Relaxed structures: Fm-3m HoN(100) on P42/mnm MnF2(110)

2 cells of HoN(100) on 1 of MnF2(110), with [011] along [001]; the film is strained by −0.2% and −4.0% in the plane and +1.0% along its normal. The learned potential PET-MAD placed the film on the substrate, for up to three pairs of terminations. DFT then relaxed up to 6 Å on each side of the interface, with the rest of the substrate held and the rest of the film rigid, and the same atoms of each slab alone.

The strained slab of Fm-3m HoN(100) alone (20 Ho and 20 N atoms), relaxed in r2SCAN+rVV10:
40
Lattice="3.2897 0 0 0 6.8383 0 0 0 35.84" pbc="T T F"
Ho 3.283 0.381 6.978
N 1.638 2.09 7.03
Ho 3.283 3.8 6.978
N 1.638 5.509 7.03
N 3.283 0.381 9.343
N 3.283 3.8 9.343
Ho 1.638 2.09 9.363
Ho 1.638 5.51 9.363
Ho 3.283 0.381 11.806
N 1.638 2.091 11.806
Ho 3.283 3.8 11.806
N 1.638 5.51 11.806
N 3.283 0.381 14.252
Ho 1.638 2.091 14.252
N 3.283 3.8 14.252
Ho 1.638 5.51 14.252
Ho 3.283 0.381 16.698
N 1.638 2.091 16.698
Ho 3.283 3.8 16.698
N 1.638 5.51 16.698
N 3.283 0.381 19.144
Ho 1.638 2.091 19.144
N 3.283 3.8 19.144
Ho 1.638 5.51 19.144
Ho 3.283 0.381 21.59
N 1.638 2.091 21.59
Ho 3.283 3.8 21.59
N 1.638 5.51 21.59
N 3.283 0.381 24.036
Ho 1.638 2.091 24.036
N 3.283 3.8 24.036
Ho 1.638 5.51 24.036
Ho 3.285 0.38 26.525
N 1.636 2.091 26.539
Ho 3.285 3.799 26.525
N 1.636 5.51 26.539
N 3.28 0.378 28.896
N 3.28 3.798 28.896
Ho 1.638 2.088 28.953
Ho 1.638 5.507 28.953
